Relaxed structures: amorphous Si0.6Nd0.4O1.8 on 4H-SiC

The learned potential PET-MAD made the insulator by melting and quenching. DFT then relaxed each cell, the stacks only partly.

A cell of the glass alone (16 Nd, 72 O and 24 Si atoms), relaxed in r2SCAN:
112
Lattice="11.7787 0.3053 -0.1819 0.3053 11.5646 0.0529 -0.1819 0.0529 11.6925" pbc="T T T"
Si 6.354 5.345 -0.071
O 10.79 0.377 -0.029
Si 8.821 3.589 -0.034
O 7.227 3.992 0.207
Si 1.538 3.295 0.272
O 7.102 6.689 0.32
Si 0.621 0.533 0.427
O 0.536 2.14 0.874
Si 0.398 5.952 0.851
O 5.18 5.029 1.085
O 2.773 3.404 1.341
Si 4.476 3.444 1.277
O 1.881 6.312 1.285
O 5.508 2.14 1.423
O 5.984 11.137 1.412
O 9.094 3.081 1.484
O 9.394 7.895 1.518
O 4.155 8.184 1.481
O 1.762 11.284 1.523
Nd 10.819 9.831 1.684
Nd 7.225 8.808 1.755
O 11.219 5.772 1.898
Si 5.601 0.865 2.404
O 1.182 8.804 2.537
Nd 7.135 3.907 2.743
Nd 3.49 5.974 2.663
Nd 10.786 3.654 2.875
O 8.904 10.025 2.939
Nd 3.179 10.108 2.905
O 4.535 3.725 2.983
O 6.97 1.273 3.212
O 4.305 0.612 3.294
O 11.442 11.547 3.269
O 7.081 6.953 3.387
Nd 9.629 6.845 3.542
O 8.909 4.704 3.64
O 5.877 9.213 3.993
O 2.042 4.367 4.083
Si 0.989 8.314 4.052
O 1.57 6.778 4.231
O 11.18 8.667 4.166
Nd 2.974 2.3 4.343
Si 6.007 7.657 4.399
O 1.9 0.145 4.476
Si 0.276 0.401 4.506
O 11.266 5.345 4.51
O 4.572 6.909 4.494
O 0.256 2.047 4.591
Si 7.623 1.456 4.73
O 9.212 1.674 4.659
Si 1.025 5.349 4.817
O 2.118 9.11 4.886
Nd 9.781 10.581 4.935
O 6.868 2.881 5.156
O 7.665 11.7 5.633
O 11.776 11.723 5.819
O 6.627 7.571 5.952
O 1.286 5.562 6.443
O 9.014 9.006 6.457
O 3.38 2.904 6.551
Nd 3.322 7.24 6.593
Nd 10.536 2.318 6.65
Si 7.05 3.427 6.745
O 4.212 9.261 6.743
Nd 6.251 10.132 6.659
O 6.693 5.029 6.751
O 10.475 6.86 6.782
O 4.363 0.452 6.88
Nd 2.293 10.481 6.872
O 8.496 3.051 7.236
Si 6.778 6.569 7.23
O 11.436 4.28 7.283
Si 11.66 5.888 7.277
Si 4.415 1.954 7.403
O 5.872 2.641 7.529
Si 9.434 7.921 7.556
O 1.722 8.346 7.561
O 8.148 6.936 7.996
O 1.039 1.462 8.052
O 5.48 6.986 8.139
Nd 1.922 3.792 8.306
O 3.441 5.583 8.59
O 7.18 9.887 8.68
O 0.783 10.505 8.747
O 3.792 2.119 8.932
O 0.567 5.907 8.858
O 10.079 8.343 8.966
O 10.632 1.324 9.118
Si 0.421 0.457 9.152
Si 4.643 6.276 9.388
Nd 0.702 8.206 9.578
O 9.036 11.342 9.961
O 5.737 5.303 10.069
Si 7.654 10.466 10.074
Si 9.636 0.985 10.383
Si 3.594 2.168 10.518
O 1.06 0.535 10.636
O 2.05 2.833 10.562
O 4.196 7.283 10.565
O 6.529 11.58 10.587
O 8.821 2.305 10.738
Nd 9.079 7.219 10.938
O 9.317 4.94 11.063
O 2.215 8.897 11.139
O 3.783 0.733 11.232
O 4.764 9.725 11.246
O 4.378 3.312 11.274
O 7.923 9.408 11.269
O 11.341 7.487 11.446
Si 5.277 11.211 11.504
O 0.48 4.617 11.629
Si 3.678 8.495 11.575

A cell of the glass alone (16 Nd, 72 O and 24 Si atoms), relaxed in r2SCAN:
112
Lattice="11.7745 -0.1708 0.0279 -0.1708 11.8257 -0.0672 0.0279 -0.0672 11.8928" pbc="T T T"
Nd 8.497 10.265 0.105
O 1.826 10.093 0.275
Nd 2.861 0.49 0.375
O 3.548 8.108 0.763
O 1.124 4.303 0.951
O 5.397 5.95 1.336
O 8.661 3.619 1.405
Si 6.003 0.368 1.488
O 10.464 7.201 1.51
Nd -0.068 9.562 1.636
O 6.446 10.729 1.615
O 7.11 1.492 1.774
O 3.747 4.015 1.768
O 2.042 2.012 1.915
Si 2.163 3.644 2.032
Nd 10.633 4.863 2.005
Nd 5.274 8.653 2.177
O 9.366 9.718 2.199
O 4.61 0.674 2.313
Si 7.62 2.91 2.394
Si 5.003 4.77 2.433
O 6.304 3.809 2.663
O 7.493 7.803 2.721
O 10.931 2.805 3.111
O 3.753 10.197 3.119
O 0.69 11.092 3.128
Si 8.634 8.782 3.33
O 1.816 4.078 3.537
O 0.483 8.24 3.561
Si 4.156 11.664 3.677
O 8.316 2.38 3.797
O 4.763 5.471 3.854
Nd 0.972 1.461 3.955
O 8.891 5.199 3.986
O 9.686 7.832 4.187
Si 9.921 2.377 4.276
O 5.586 8.316 4.42
O 3.034 7.778 4.486
O 8.042 9.695 4.509
O 5.685 -0.042 4.586
O 11.303 5.772 4.628
Si 11.181 7.445 4.582
O 3.098 0.327 4.691
Nd 1.898 9.831 4.653
Nd 8.004 -0.018 4.842
O 10.233 0.887 4.753
Nd 6.831 6.445 4.785
Nd 2.641 5.581 5.098
Si 9.911 5.003 5.209
Si 4.325 8.204 5.414
O 10.07 3.42 5.525
O 1.162 2.603 5.957
O 11.501 7.961 6.09
O 3.936 9.624 6.064
O 7.245 4.616 6.426
O 4.682 6.929 6.356
O 9.613 5.685 6.649
O 7.154 0.605 6.829
Nd 4.733 11.63 6.873
O 3.404 4.615 7.007
O 1.978 7.087 7.037
O 4.702 2.194 7.205
O 1.289 9.684 7.213
O 7.508 7.076 7.334
Si 0.78 8.112 7.295
O 0.973 0.401 7.399
Si 1.013 2.031 7.411
Si 8.141 5.603 7.375
Nd 7.056 2.642 7.611
Si 3.675 3.269 7.8
Si 1.507 11.008 8.187
O 11.541 2.396 8.356
O 2.276 2.605 8.365
O 3.032 11.359 8.396
Nd 3.814 6.609 8.508
O 0.139 7.774 8.738
O 8.102 5.07 8.903
O 5.222 8.594 8.856
O 8.874 2.33 8.978
O 4.439 3.919 9.156
Si 10.36 1.904 9.395
O 5.719 11.232 9.379
O 0.641 10.69 9.523
O 10.558 0.329 9.685
Nd 7.345 7.372 9.698
O 1.536 5.716 9.826
O 6.002 1.99 9.877
Si 0.989 7.22 10.027
Si 5.353 9.712 9.984
O 2.373 8.119 10.21
Si 6.422 0.519 10.531
Si 4.826 3.036 10.482
O 5.204 6.37 10.47
Nd 1.187 3.494 10.62
Si 11.569 11.497 10.552
O 10.695 2.807 10.715
Nd 8.601 3.891 10.922
O 6.638 9.295 10.901
O 4.05 9.987 10.919
O 7.89 0.339 11.05
O 0.997 1.009 11.079
O 3.482 2.437 11.078
O 9.241 8.007 11.097
O 0.074 7.6 11.3
O 5.751 3.94 11.467
O 7.455 5.875 11.534
O 10.206 5.395 11.551
Si 2.919 8.962 11.554
Si 5.891 5.587 11.686
O 10.826 10.694 11.743
Si 10.309 7.002 11.801
O 5.414 0.5 11.854

A cell of the glass alone (16 Nd, 72 O and 24 Si atoms), relaxed in r2SCAN:
112
Lattice="11.9891 0.3876 0.2746 0.3876 11.6222 0.3531 0.2746 0.3531 11.5601" pbc="T T T"
O 7.506 1.56 0.229
O 1.142 3.157 0.356
O 3.112 5.503 0.502
O 6.611 8.514 0.674
O 6.55 11.013 0.835
Nd 6.523 6.212 1.072
O 1.367 0.708 1.245
O 9.949 9.189 1.228
O 12.295 10.478 1.524
Si 1.623 2.289 1.639
Nd 4.263 11.406 1.603
O 10.65 1.134 1.682
Si 9.317 4.079 1.677
O 8.525 5.493 1.754
O 0.515 6.14 1.821
Si 7.328 1.733 1.892
O 3.203 2.391 1.89
Si 3.621 5.811 1.989
O 4.227 7.343 2.089
O 5.828 2.179 2.173
O 4.893 4.819 2.233
Nd 10.26 7.087 2.202
Si 12.37 11.897 2.25
O 8.418 2.884 2.379
Nd 7.752 9.723 2.386
O 7.875 0.398 2.608
O 10.542 4.397 2.738
O 0.787 2.692 2.96
O 6.671 7.449 3.046
O 5.273 9.686 3.056
O 2.596 5.615 3.249
Si 5.214 8.074 3.201
Si 1.03 6.055 3.318
O 0.573 11.285 3.603
O 9.348 8.558 3.705
Si 11.554 3.903 3.915
Nd 9.646 0.974 4.022
O 0.567 7.497 3.954
O 3.367 11.398 3.968
Nd 4.7 3.016 4.088
O 12.219 5.304 4.511
Si 1.905 11.105 4.56
O 4.578 7.837 4.69
O 5.765 0.946 4.8
O 7.453 9.822 4.899
O 10.766 3.016 4.989
Si 9.023 9.352 5.066
O 1.925 9.547 5.054
Si 1.177 8.158 5.327
O 10.017 10.605 5.251
O 1.231 0.487 5.448
Nd 5.292 10.498 5.417
O 2.266 6.924 5.615
O 3.214 2.355 5.806
O 4.371 5.279 5.766
Si 3.906 6.806 5.757
O 8.218 1.658 5.862
Si 6.62 1.437 6.133
O 5.95 2.914 6.322
O 9.214 8.258 6.263
Si 2.445 1.052 6.397
O 12.229 8.522 6.88
O 4.123 7.705 7.135
Nd 9.714 3.071 7.181
Nd 0.617 5.721 7.218
O 3.797 11.438 7.169
O 6.711 11.896 7.639
O 1.646 1.71 7.685
Nd 4.212 3.7 7.694
O 10.702 4.96 7.686
O 7.052 7.815 7.684
Si 8.558 8.511 7.697
O 8.379 10.135 7.833
O 2.793 5.637 8.178
O 10.966 1.682 8.488
Si 3.711 6.913 8.515
Si 0.518 0.937 8.598
O 7.663 5.514 8.848
O 9.493 7.897 8.838
O 5.16 6.213 8.9
Si 6.672 6.791 8.858
O 1.244 10.989 8.935
Si 7.431 10.979 8.938
Nd 11.395 9.426 9.029
O 5.885 3.501 9.237
O 12.063 7.287 9.224
O 8.669 3.324 9.394
Nd 3.446 10.236 9.475
O 7.265 0.713 9.558
O 0.573 4.436 9.648
O 3.109 7.919 9.591
O 6.052 10.07 9.564
Si 7.281 4.117 9.706
O 3.01 3.274 9.859
Nd 10.182 5.781 9.873
O 0.681 1.766 10.049
O 8.317 9.998 10.216
Si 1.449 3.244 10.277
O 6.876 7.571 10.266
Si 7.023 9.197 10.68
Nd 10.049 1.889 10.836
O 10.936 11.3 10.947
Si 6.612 0.958 11.029
Nd 1.206 6.56 10.981
O 5.138 1.594 11.075
O 12.364 9.163 11.135
O 6.952 4.65 11.218
O 3.651 10.731 11.505
Nd 4.701 3.742 11.575
O 10.946 6.792 11.67
O 10.054 4.031 11.768
Si 11.477 10.211 12.012

A cell of the glass alone (16 Nd, 72 O and 24 Si atoms), relaxed in r2SCAN:
112
Lattice="11.5523 0.0002 -0.0774 0.0002 12.414 -0.2698 -0.0774 -0.2698 11.7449" pbc="T T T"
Nd 8.267 9.727 -0.196
O 8.866 12.028 0.272
Si 4.839 10.242 0.517
O 9.975 6.572 0.574
O 0.855 3.206 0.655
O 5.453 3.581 0.697
O 1.92 0.764 0.913
O 4.229 5.863 1.145
O 11.325 11.124 1.117
O 3.72 11.026 1.312
Si 10.152 12.251 1.259
O 10.842 1.299 1.391
Si 0.85 1.831 1.515
O 5.974 9.478 1.549
Si 5.273 4.822 1.711
O 9.474 8.872 1.749
O 6.712 5.699 1.77
O 1.427 8.976 1.823
Si 9.871 7.294 1.962
O 9.726 12.007 2.83
O 11.215 7.282 2.902
O 3.962 8.36 2.888
O 1.369 2.09 2.993
Si 5.455 8.957 3.011
Si 7.229 6.407 3.108
O 8.806 6.681 3.072
Si 2.423 8.872 3.059
Nd 11.085 9.989 3.09
Nd 2.966 0.237 3.218
O 5.189 4.206 3.217
O 5.235 0.128 3.452
O 6.471 7.789 3.497
O 1.203 5.084 3.871
O 2.352 10.279 3.872
Si 0.687 6.551 4.044
O 7.319 2.755 4.229
O 1.826 7.758 4.18
O 5.38 10.069 4.194
Si 6.313 3.962 4.369
O 7.092 5.454 4.442
Si 5.734 11.714 4.409
Nd 8.799 1.066 4.626
O 3.669 2.151 4.813
O 7.293 11.738 4.785
Nd 1.357 3.066 5.032
O 1.405 0.505 5.08
O 11.333 6.547 5.374
O 9.625 8.995 5.365
O 11.342 10.913 5.405
O 10.488 2.481 5.452
O 5.529 3.932 5.819
O 4.894 12.076 5.796
Nd 3.383 9.518 6.033
Si 0.989 11.999 6.03
Si 4.287 2.837 6.099
Nd 8.675 6.713 6.111
Si 10.73 9.675 6.302
O 8.962 4.343 6.626
Si 10.312 3.469 6.718
O 0.426 8.687 6.744
O 2.088 11.103 6.728
O 9.096 0.27 6.841
O 3.067 3.602 6.814
Si 0.115 7.087 6.946
Nd 7.501 10.589 6.865
O 0.204 4.073 7.1
O 5.317 9.824 7.113
O 5.129 1.967 7.246
O 0.199 0.491 7.428
O 7.83 8.413 7.468
Si 5.065 0.341 7.576
O 1.422 6.5 7.697
O 10.334 6.866 7.713
O 10.088 10.241 7.675
Si 10.245 0.694 7.862
O 7.142 6.154 8.005
O 10.045 2.382 8.131
Nd 6.918 3.95 8.103
O 2.998 8.546 8.226
O 6.455 -0.092 8.308
O 3.909 -0.041 8.588
Nd 2.03 4.183 8.762
Si 7.308 7.597 8.78
Si 2.126 7.407 8.932
Nd 4.467 10.07 9.226
Si 9.791 10.754 9.206
O 10.057 -0.023 9.333
O 9.043 4.541 9.38
O 8.168 10.643 9.4
O 7.888 2.236 9.543
O 5.967 8.074 9.546
Si 9.292 2.997 9.606
O 3.043 6.214 9.552
O 1.056 2.184 9.823
O 5.711 4.32 10.023
O 8.41 7.656 10.001
O 0.975 7.842 9.978
Nd 10.419 6.398 10.11
O 2.564 10.975 10.204
O 0.316 4.599 10.354
O 10.478 9.929 10.373
Nd 2.831 0.812 10.499
O 3.403 3.262 10.471
Nd 7.191 0.284 10.562
O 5.269 1.533 10.639
O 10.224 2.579 10.823
Si 0.237 3.08 10.898
Si 4.958 3.123 10.863
Nd 4.738 6.556 10.932
O 5.84 10.739 11.245
O 4.05 8.776 11.386
Nd 1.251 9.781 11.454

A cell of the glass alone (16 Nd, 72 O and 24 Si atoms), relaxed in r2SCAN:
112
Lattice="11.7306 0.2069 0.1615 0.2069 11.9259 0.3723 0.1615 0.3723 11.7307" pbc="T T T"
O 4.02 2.751 0.16
O 7.904 5.015 0.316
O 3.09 5.306 0.439
O 7.276 10.141 0.442
Si 6.172 8.955 0.488
O 1.326 0.756 0.61
Nd 3.373 7.425 0.649
O 6.904 7.487 0.574
O 8.788 0.332 0.66
O 4.027 11.889 0.656
Si 2.569 11.373 1.009
Si 7.481 11.657 1.032
Si 3.328 3.892 1.083
O 11.834 6.008 1.065
Nd 11.132 8.132 1.169
O 1.746 3.28 1.374
O 7.361 2.819 1.593
Nd 5.192 1.653 1.842
Si 7.977 4.314 1.844
Si 1.385 1.757 1.909
O 5.292 9.052 1.885
O 1.602 8.223 1.968
O 9.457 3.954 2.371
O 4.188 3.825 2.453
O 2.355 10.679 2.469
O 9.514 7.72 2.613
O 6.918 11.754 2.563
Nd 9.326 1.437 2.651
Nd 11.632 4.575 2.697
O 2.676 1.372 2.827
O 11.679 2.089 2.771
O 7.237 5.308 2.854
O 4.27 6.909 2.896
Si 1.459 9.437 3.019
O 11.556 9.945 3.178
Si 5.228 8.133 3.25
O 6.729 7.756 3.718
O 9.222 11.167 4.028
O 4.808 0.717 4.051
O 1.626 5.152 4.138
Si 7.146 6.23 4.208
O 11.15 6.555 4.211
Si 9.762 7.45 4.154
Si 3.337 1.334 4.383
O 7.929 1.729 4.531
Nd 3.953 5.053 4.533
O 1.975 9.145 4.533
O 4.628 9.073 4.471
Si 10.515 10.296 4.491
Nd 6.882 11.327 4.843
O 8.647 6.468 4.865
O 3.383 2.811 5.023
O 9.966 8.822 5.001
Si 0.4 5.513 5.096
O 6.075 5.603 5.166
O 2.337 0.548 5.34
O 11.405 4.224 5.434
Si 3.306 8.611 5.355
O 11.395 11.092 5.521
O 3.184 7.051 5.686
Si 7.867 1.944 6.114
O 6.617 0.947 6.529
Nd 1.419 2.702 6.475
O 0.344 6.176 6.53
O 7.627 3.444 6.723
O 3.231 9.334 6.806
O 9.21 1.377 6.859
Nd 1.314 10.957 6.874
O 6.349 10.375 7.129
O 2.713 4.55 7.277
Nd 10.125 4.848 7.365
O 0.691 0.958 7.62
Nd 2.043 7.059 7.822
O 0.459 8.863 7.954
Si 6.679 11.673 8.041
Si 9.355 0.426 8.189
O 6.345 5.269 8.212
Si 7.199 3.895 8.281
O 10.675 11.191 8.299
O 11.644 3.763 8.496
O 4.423 7.115 8.717
Nd 4.611 9.553 8.752
O 8.118 11.637 8.789
Si 2.746 4.25 8.872
O 10.357 6.482 8.904
O 8.605 4.195 9.019
Si 11.058 9.771 8.992
O 6.56 2.695 9.136
O 2.528 10.633 9.129
O 5.457 11.825 9.069
O 2.499 2.672 9.213
Si 5.201 5.812 9.244
O 9.64 9.034 9.173
O 4.264 4.487 9.436
O 9.749 1.276 9.48
O 1.79 5.386 9.531
Nd 0.266 1.74 9.693
Si 9.522 7.54 9.771
O 7.965 7.142 9.938
Nd 4.646 1.755 10.076
Si 1.754 9.886 10.318
O 2.255 8.366 10.448
O 11.806 10.118 10.448
Nd 11.491 5.412 10.757
O 5.827 6.067 10.752
Nd 8.492 2.695 10.876
O 5.226 9.228 11.053
O 10.223 7.471 11.202
O 10.693 3.349 11.292
Si 7.254 6.61 11.295
O 6.571 1.206 11.534
O 2.049 10.71 11.696

A periodic stack with two interfaces, and hydrogen caps where the channel is cut (120 C, 24 H, 14 Nd, 75 O and 141 Si atoms), relaxed in r2SCAN:
374
Lattice="9.2284 5.328 0 -9.2284 5.328 0 0 0 44.9366" pbc="T T T"
Si -3.049 5.336 0.013
Si 0.005 5.303 0.032
Si 4.618 7.974 0.017
Si 3.075 5.33 0.109
Si 1.562 8.007 0.17
C 0.008 1.774 0.513
C -3.061 1.79 0.598
C 3.113 1.801 0.576
C -4.598 4.436 0.576
C 1.542 4.429 0.627
C 4.631 4.443 0.591
C -3.047 7.128 0.553
C 0.009 7.091 0.626
C -1.51 9.767 0.626
C -1.526 4.44 0.672
C -7.676 4.46 0.662
C 3.102 7.105 0.717
Si -3.072 1.781 2.503
Si 0.001 1.773 2.471
Si 3.085 1.784 2.477
Si -4.611 4.437 2.496
Si -1.536 4.436 2.531
Si 1.537 4.431 2.517
Si 4.617 4.434 2.499
Si -7.69 4.45 2.53
Si -3.073 7.112 2.485
Si -0.006 7.098 2.526
Si -1.531 9.766 2.509
Si 3.086 7.104 2.567
C -1.538 0.888 3.142
C 1.538 0.888 3.142
C -6.152 3.552 3.142
C -3.076 3.552 3.142
C 0 3.552 3.142
C 3.076 3.552 3.142
C 6.152 3.552 3.142
C -4.614 6.216 3.142
C -1.538 6.216 3.142
C 1.538 6.216 3.142
C 4.614 6.216 3.142
C 0 8.88 3.142
Si -1.538 0.888 5.036
Si 1.538 0.888 5.036
Si -6.152 3.552 5.036
Si -3.076 3.552 5.036
Si 0 3.552 5.036
Si 3.076 3.552 5.036
Si 6.152 3.552 5.036
Si -4.614 6.216 5.036
Si -1.538 6.216 5.036
Si 1.538 6.216 5.036
Si 4.614 6.216 5.036
Si 0 8.88 5.036
C -3.076 1.776 5.666
C 0 1.776 5.666
C 3.076 1.776 5.666
C -7.69 4.44 5.666
C -4.614 4.44 5.666
C -1.538 4.44 5.666
C 1.538 4.44 5.666
C 4.614 4.44 5.666
C 7.69 4.44 5.666
C -3.076 7.104 5.666
C 0 7.104 5.666
C 3.076 7.104 5.666
Si -3.076 1.776 7.554
Si 0 1.776 7.554
Si 3.076 1.776 7.554
Si -7.69 4.44 7.554
Si -4.614 4.44 7.554
Si -1.538 4.44 7.554
Si 1.538 4.44 7.554
Si 4.614 4.44 7.554
Si 7.69 4.44 7.554
Si -3.076 7.104 7.554
Si 0 7.104 7.554
Si 3.076 7.104 7.554
C 0 0 8.178
C -4.614 2.664 8.178
C -1.538 2.664 8.178
C 1.538 2.664 8.178
C 4.614 2.664 8.178
C -6.152 5.328 8.178
C -3.076 5.328 8.178
C 0 5.328 8.178
C 3.076 5.328 8.178
C 6.152 5.328 8.178
C -1.538 7.992 8.178
C 1.538 7.992 8.178
Si 0 0 10.071
Si -4.614 2.664 10.071
Si -1.538 2.664 10.071
Si 1.538 2.664 10.071
Si 4.614 2.664 10.071
Si -6.152 5.328 10.071
Si -3.076 5.328 10.071
Si 0 5.328 10.071
Si 3.076 5.328 10.071
Si 6.152 5.328 10.071
Si -1.538 7.992 10.071
Si 1.538 7.992 10.071
C -3.076 1.776 10.702
C 0 1.776 10.702
C 3.076 1.776 10.702
C -7.69 4.44 10.702
C -4.614 4.44 10.702
C -1.538 4.44 10.702
C 1.538 4.44 10.702
C 4.614 4.44 10.702
C 7.69 4.44 10.702
C -3.076 7.104 10.702
C 0 7.104 10.702
C 3.076 7.104 10.702
H -3.076 1.776 11.772
H 0 1.776 11.772
H 3.076 1.776 11.772
H -7.69 4.44 11.772
H -4.614 4.44 11.772
H -1.538 4.44 11.772
H 1.538 4.44 11.772
H 4.614 4.44 11.772
H 7.69 4.44 11.772
H -3.076 7.104 11.772
H 0 7.104 11.772
H 3.076 7.104 11.772
H -3.076 1.776 15.632
H 0 1.776 15.632
H 3.076 1.776 15.632
H -7.69 4.44 15.632
H -4.614 4.44 15.632
H -1.538 4.44 15.632
H 1.538 4.44 15.632
H 4.614 4.44 15.632
H 7.69 4.44 15.632
H -3.076 7.104 15.632
H 0 7.104 15.632
H 3.076 7.104 15.632
C -3.076 1.776 16.702
C 0 1.776 16.702
C 3.076 1.776 16.702
C -7.69 4.44 16.702
C -4.614 4.44 16.702
C -1.538 4.44 16.702
C 1.538 4.44 16.702
C 4.614 4.44 16.702
C 7.69 4.44 16.702
C -3.076 7.104 16.702
C 0 7.104 16.702
C 3.076 7.104 16.702
Si 0 0 17.333
Si -4.614 2.664 17.333
Si -1.538 2.664 17.333
Si 1.538 2.664 17.333
Si 4.614 2.664 17.333
Si -6.152 5.328 17.333
Si -3.076 5.328 17.333
Si 0 5.328 17.333
Si 3.076 5.328 17.333
Si 6.152 5.328 17.333
Si -1.538 7.992 17.333
Si 1.538 7.992 17.333
C 0 0 19.227
C -4.614 2.664 19.227
C -1.538 2.664 19.227
C 1.538 2.664 19.227
C 4.614 2.664 19.227
C -6.152 5.328 19.227
C -3.076 5.328 19.227
C 0 5.328 19.227
C 3.076 5.328 19.227
C 6.152 5.328 19.227
C -1.538 7.992 19.227
C 1.538 7.992 19.227
Si -3.076 1.776 19.85
Si 0 1.776 19.85
Si 3.076 1.776 19.85
Si -7.69 4.44 19.85
Si -4.614 4.44 19.85
Si -1.538 4.44 19.85
Si 1.538 4.44 19.85
Si 4.614 4.44 19.85
Si 7.69 4.44 19.85
Si -3.076 7.104 19.85
Si 0 7.104 19.85
Si 3.076 7.104 19.85
C -3.076 1.776 21.738
C 0 1.776 21.738
C 3.076 1.776 21.738
C -7.69 4.44 21.738
C -4.614 4.44 21.738
C -1.538 4.44 21.738
C 1.538 4.44 21.738
C 4.614 4.44 21.738
C 7.69 4.44 21.738
C -3.076 7.104 21.738
C 0 7.104 21.738
C 3.076 7.104 21.738
Si -1.538 0.888 22.369
Si 1.538 0.888 22.369
Si -6.152 3.552 22.369
Si -3.076 3.552 22.369
Si 0 3.552 22.369
Si 3.076 3.552 22.369
Si 6.152 3.552 22.369
Si -4.614 6.216 22.369
Si -1.538 6.216 22.369
Si 1.538 6.216 22.369
Si 4.614 6.216 22.369
Si 0 8.88 22.369
C -1.538 0.888 24.262
C 1.538 0.888 24.262
C -6.152 3.552 24.262
C -3.076 3.552 24.262
C 0 3.552 24.262
C 3.076 3.552 24.262
C 6.152 3.552 24.262
C -4.614 6.216 24.262
C -1.538 6.216 24.262
C 1.538 6.216 24.262
C 4.614 6.216 24.262
C 0 8.88 24.262
Si -0.003 1.767 24.898
Si 3.076 1.781 24.86
Si -4.614 4.441 24.872
Si -1.535 4.429 24.902
Si 1.528 4.443 24.917
Si 4.615 4.44 24.896
Si 7.683 4.455 24.936
Si -3.073 7.104 24.895
Si -0.01 7.098 24.889
Si 3.082 7.097 24.89
Si 6.139 7.099 24.933
Si 1.531 9.761 24.883
C 3.066 1.785 26.705
C -0.04 7.091 26.748
C -0.01 1.753 26.792
C -1.548 4.39 26.82
C 4.59 4.429 26.767
C -4.62 4.451 26.758
C -3.074 7.099 26.775
C 3.077 7.082 26.762
C 1.531 9.737 26.763
C 1.493 4.444 26.871
C 7.658 4.492 26.888
C 6.098 7.105 26.881
Si -6.158 5.34 27.282
Si -3.08 5.322 27.339
Si 1.541 2.636 27.378
Si 3.063 5.313 27.411
Si 1.52 7.93 27.369
Si -4.627 7.982 27.391
Si -1.546 8.018 27.446
Si 4.537 8.035 27.449
Si -1.55 2.589 27.456
Si -9.193 5.311 27.458
Si 6.048 5.32 27.531
Si -0.066 5.357 27.45
O -6.193 5.481 28.933
O 1.531 7.726 28.941
O 1.597 2.385 29.004
O -3.016 5.256 29.02
O -4.637 7.977 28.99
O -1.466 8.092 29.03
O -1.507 2.356 29.101
O -4.881 2.953 29.061
O 3.112 5.244 29.053
O -8.846 5.38 29.137
O -0.342 5.435 29.141
O 5.715 5.35 29.193
Si -7.513 6.223 29.661
Si -1.715 5.351 30.046
Si 4.34 5.356 30.103
Nd -4.472 6.506 30.603
Nd 0.136 7.816 30.603
Si 3.828 8.259 30.621
Si -1.4 2.45 30.712
O -1.679 4.046 31.008
O 4.133 6.695 31.001
O -6.917 6.189 31.138
O -2.065 6.521 31.066
O 2.34 8.658 31.181
O 0.135 2.267 31.257
O 4.147 4.208 31.317
O -4.531 4.018 31.51
O -2.339 1.73 31.78
O 0.536 6.746 32.63
Si 3.364 4.122 32.747
Si 0.628 2.52 32.785
O 2.17 3.049 32.761
Nd -6.607 4.782 32.946
O -4.756 6.425 32.954
Nd -2.836 3.463 33.24
O 2.777 5.431 33.422
O 0.728 1.032 33.53
O -0.374 3.43 33.675
O 4.58 3.565 33.794
Si 1.562 6.48 33.794
O 2.491 7.847 34.067
Si -4.543 7.299 34.248
O -4.878 4.165 34.427
O 5.108 7.053 34.362
Si 3.904 7.976 34.913
Nd 6.218 5.069 34.961
O -3.137 6.933 35.033
Si 0.365 0.764 35.151
O 0.95 6.183 35.277
O -1.193 0.974 35.422
O -5.672 7.012 35.371
O 1.094 10.011 35.4
O 1.099 2.018 35.936
O -2.544 3.788 35.969
Nd -0.326 4.13 36.042
O -1.473 8.701 35.979
Si -2.237 7.366 36.41
O 3.56 8.109 36.474
Nd -4.537 5.09 36.601
Si 2.556 2.023 36.718
Nd 0.863 8.138 36.733
O 5.27 5.394 36.834
O -1.168 6.278 37
O 2.795 3.477 37.312
O -6.37 6.094 37.64
O -3.384 7.376 37.581
Nd -2.993 2.05 37.778
O -0.586 2.861 37.991
Nd 4.72 3.928 38.522
O -4.25 4.045 38.548
O -0.656 8.537 38.85
O 6.658 5.152 39.006
O 2.239 8.206 39.024
O 0.01 0.456 39.244
Si -0.364 2.112 39.411
Si -5.344 3.285 39.502
Nd -1.781 6.384 39.495
Si -1.132 9.948 39.464
O 4.594 7.148 39.576
O 0.542 6.272 39.917
O -1.852 2.148 40.02
Si 1.402 7.557 40.298
O 0.808 2.593 40.376
O -3.239 7.709 40.652
O -5.691 4.183 40.764
O 3.37 2.335 40.985
O 4.468 4.502 41.036
O 7.811 4.598 41.136
O -1.507 4.751 41.083
O 2.561 6.856 41.296
O 0.686 8.685 41.275
Nd -7.124 5.853 41.377
Nd 5.964 6.345 41.352
Si 4.768 2.942 41.545
Nd 1.826 4.234 41.498
Si -0.513 9.216 42.29
Si -1.571 4.536 42.633
Si 2.926 7.122 42.837
O 1.61 2.757 43.218
O 4.795 2.773 43.182
O -1.662 2.967 43.231
O -1.244 8.129 43.238
O 0.099 10.417 43.227
O -0.139 5.145 43.299
O -2.837 5.302 43.323
O -6.205 5.358 43.309
O 6.307 5.358 43.33
O 4.389 7.729 43.259
O 2.931 5.559 43.385
O 1.704 7.938 43.473
Si 1.576 2.668 44.828
Si 4.649 2.685 44.82
Si -1.545 2.695 44.893
Si -6.142 5.349 44.889
Si 6.188 5.334 44.908
Si -1.486 8.017 44.9
Si 0.028 10.628 44.913
